Relaxed surfaces of Ca2GeN2 (P42/mbc)

Miller indices refer to the conventional cell with roughly a = 11.2 Å, c = 5.0 Å. A slab's termination, or an adsorbate's site, needn't be the most stable one. Unless it was free, the lattice is the bulk crystal's, which may come from another functional.

A (001) slab with N added as an adsorbate (32 Ca, 16 Ge and 33 N atoms), relaxed in RPBE with the first 40 atoms held:
81
Lattice="11.3703 0 0 0 11.3703 0 0 0 22.6979" pbc="T T F"
Ge 2.876 1.763 6.146
Ge 8.561 3.922 6.146
Ge 2.81 7.448 6.146
Ge 8.495 9.607 6.146
N 3.817 0.126 6.334
Ca 9.857 0.813 6.307
N 1.008 1.551 6.313
Ca 5.976 1.682 6.307
Ca 0.291 4.003 6.307
N 6.693 4.134 6.313
Ca 4.172 4.872 6.307
N 9.502 5.559 6.334
N 1.868 5.811 6.334
Ca 7.198 6.498 6.307
N 4.677 7.236 6.313
Ca 11.08 7.367 6.307
Ca 5.394 9.688 6.307
N 10.362 9.819 6.313
Ca 1.513 10.557 6.307
N 7.554 11.244 6.334
Ca 7.404 0.228 8.831
N 9.834 1.042 8.812
Ca 0.849 1.526 8.815
N 5.608 1.862 8.815
Ge 3.927 2.774 8.832
Ge 9.613 2.911 8.832
N 11.293 3.823 8.815
Ca 6.535 4.159 8.815
N 4.149 4.643 8.812
Ca 1.719 5.457 8.831
Ca 9.651 5.913 8.831
N 7.222 6.727 8.812
Ca 4.836 7.211 8.815
N 0.077 7.547 8.815
Ge 1.758 8.459 8.832
Ge 7.443 8.596 8.832
N 5.762 9.508 8.815
Ca 10.521 9.844 8.815
N 1.537 10.328 8.812
Ca 3.966 11.143 8.831
Ge 2.776 7.434 11.331
N 3.839 0.084 11.357
Ca 9.903 0.894 11.371
N 1.056 1.559 11.387
Ca 5.933 1.7 11.398
Ge 2.928 1.756 11.351
Ca 0.226 4.002 11.355
Ge 8.595 3.956 11.379
N 6.727 4.149 11.388
Ca 4.142 4.806 11.361
N 9.486 5.651 11.395
N 1.856 5.763 11.357
Ca 7.17 6.524 11.361
N 4.642 7.185 11.353
Ca 11.138 7.455 11.366
Ca 5.44 9.639 11.363
N 10.428 9.902 11.367
Ca 1.533 10.524 11.388
N 7.562 11.311 11.427
Ge 8.57 9.694 11.656
N 8.544 9.406 13.648
Ca 7.526 0.273 13.902
N 9.885 1.108 13.881
Ca 0.846 1.608 13.88
N 5.57 1.866 13.883
N 11.257 3.896 13.852
Ca 6.496 4.155 13.908
N 4.112 4.653 13.874
Ca 1.642 5.425 13.885
Ca 9.671 6.089 13.878
Ca 4.673 7.029 13.893
N 0.203 7.551 13.868
N 5.54 9.353 13.923
N 1.686 10.351 13.893
Ca 4.011 11.098 13.924
Ge 9.632 2.955 14.033
N 7.128 6.588 13.96
Ge 7.088 8.412 14.03
Ge 1.839 8.479 14.03
Ca 10.7 9.915 13.961
Ge 3.925 2.789 14.053

A (001) slab with N added as an adsorbate (32 Ca, 16 Ge and 33 N atoms), relaxed in RPBE with the first 40 atoms held:
81
Lattice="11.3703 0 0 0 11.3703 0 0 0 22.6979" pbc="T T F"
Ge 2.876 1.763 6.146
Ge 8.561 3.922 6.146
Ge 2.81 7.448 6.146
Ge 8.495 9.607 6.146
N 3.817 0.126 6.334
Ca 9.857 0.813 6.307
N 1.008 1.551 6.313
Ca 5.976 1.682 6.307
Ca 0.291 4.003 6.307
N 6.693 4.134 6.313
Ca 4.172 4.872 6.307
N 9.502 5.559 6.334
N 1.868 5.811 6.334
Ca 7.198 6.498 6.307
N 4.677 7.236 6.313
Ca 11.08 7.367 6.307
Ca 5.394 9.688 6.307
N 10.362 9.819 6.313
Ca 1.513 10.557 6.307
N 7.554 11.244 6.334
Ca 7.404 0.228 8.831
N 9.834 1.042 8.812
Ca 0.849 1.526 8.815
N 5.608 1.862 8.815
Ge 3.927 2.774 8.832
Ge 9.613 2.911 8.832
N 11.293 3.823 8.815
Ca 6.535 4.159 8.815
N 4.149 4.643 8.812
Ca 1.719 5.457 8.831
Ca 9.651 5.913 8.831
N 7.222 6.727 8.812
Ca 4.836 7.211 8.815
N 0.077 7.547 8.815
Ge 1.758 8.459 8.832
Ge 7.443 8.596 8.832
N 5.762 9.508 8.815
Ca 10.521 9.844 8.815
N 1.537 10.328 8.812
Ca 3.966 11.143 8.831
Ca 11.172 7.385 11.334
N 3.805 0.084 11.387
Ca 9.837 0.845 11.356
N 1.008 1.538 11.426
Ca 5.91 1.722 11.38
Ge 2.888 1.765 11.39
Ge 8.597 3.918 11.36
Ca 0.219 3.971 11.416
N 6.73 4.146 11.398
Ca 4.159 4.837 11.386
N 9.512 5.6 11.394
N 1.87 5.774 11.368
Ca 7.198 6.53 11.376
N 4.652 7.227 11.379
Ge 2.786 7.452 11.351
Ge 8.455 9.621 11.367
Ca 5.452 9.659 11.37
N 10.328 9.826 11.36
Ca 1.518 10.528 11.387
N 7.551 11.308 11.384
N 0.175 7.55 13.839
Ca 10.57 9.73 13.845
N 9.832 0.65 13.893
Ca 0.77 1.527 13.934
N 5.531 1.87 13.858
N 11.347 3.882 13.907
Ca 6.503 4.171 13.93
N 4.152 4.688 13.889
Ca 1.719 5.463 13.908
Ca 9.641 6.111 13.873
N 7.21 6.704 13.854
Ca 4.871 7.202 13.888
N 5.802 9.517 13.875
N 1.548 10.373 13.893
Ca 3.979 11.095 13.894
Ca 7.303 0.267 13.96
Ge 3.904 2.822 14.039
Ge 1.801 8.517 14.049
Ge 7.434 8.563 14.055
N 9.332 1.524 14.692
Ge 9.958 3.429 15.056

A (001) slab (32 Ca, 16 Ge and 32 N atoms), relaxed in RPBE with the first 40 atoms held:
80
Lattice="11.3703 0 0 0 11.3703 0 0 0 22.6979" pbc="T T F"
Ge 2.876 1.763 6.146
Ge 8.561 3.922 6.146
Ge 2.81 7.448 6.146
Ge 8.495 9.607 6.146
N 3.817 0.126 6.334
Ca 9.857 0.813 6.307
N 1.008 1.551 6.313
Ca 5.976 1.682 6.307
Ca 0.291 4.003 6.307
N 6.693 4.134 6.313
Ca 4.172 4.872 6.307
N 9.502 5.559 6.334
N 1.868 5.811 6.334
Ca 7.198 6.498 6.307
N 4.677 7.236 6.313
Ca 11.08 7.367 6.307
Ca 5.394 9.688 6.307
N 10.362 9.819 6.313
Ca 1.513 10.557 6.307
N 7.554 11.244 6.334
Ca 7.404 0.228 8.831
N 9.834 1.042 8.812
Ca 0.849 1.526 8.815
N 5.608 1.862 8.815
Ge 3.927 2.774 8.832
Ge 9.613 2.911 8.832
N 11.293 3.823 8.815
Ca 6.535 4.159 8.815
N 4.149 4.643 8.812
Ca 1.719 5.457 8.831
Ca 9.651 5.913 8.831
N 7.222 6.727 8.812
Ca 4.836 7.211 8.815
N 0.077 7.547 8.815
Ge 1.758 8.459 8.832
Ge 7.443 8.596 8.832
N 5.762 9.508 8.815
Ca 10.521 9.844 8.815
N 1.537 10.328 8.812
Ca 3.966 11.143 8.831
N 3.823 0.077 11.381
Ca 9.843 0.851 11.382
N 1.041 1.536 11.385
Ca 5.912 1.718 11.367
Ge 2.91 1.757 11.364
Ge 8.595 3.928 11.365
Ca 0.227 3.967 11.366
N 6.726 4.149 11.387
Ca 4.161 4.835 11.385
N 9.508 5.608 11.382
N 1.863 5.762 11.384
Ca 7.211 6.534 11.384
N 4.646 7.223 11.388
Ge 2.776 7.442 11.368
Ca 11.143 7.404 11.367
Ge 8.461 9.612 11.365
Ca 5.458 9.653 11.368
N 10.329 9.835 11.386
Ca 1.526 10.52 11.382
N 7.547 11.292 11.382
Ca 7.368 0.289 13.892
N 9.821 1.01 13.886
Ca 0.814 1.514 13.888
N 5.558 1.868 13.865
N 11.247 3.816 13.864
Ca 6.499 4.171 13.892
N 4.136 4.677 13.886
Ca 1.686 5.393 13.891
Ca 9.687 5.975 13.892
N 7.237 6.693 13.886
Ca 4.874 7.201 13.895
N 0.123 7.554 13.865
N 5.813 9.505 13.867
Ca 10.557 9.858 13.89
N 1.55 10.358 13.883
Ca 4.004 11.081 13.892
Ge 1.761 8.492 14.049
Ge 3.922 2.81 14.056
Ge 9.609 2.876 14.055
Ge 7.45 8.561 14.051
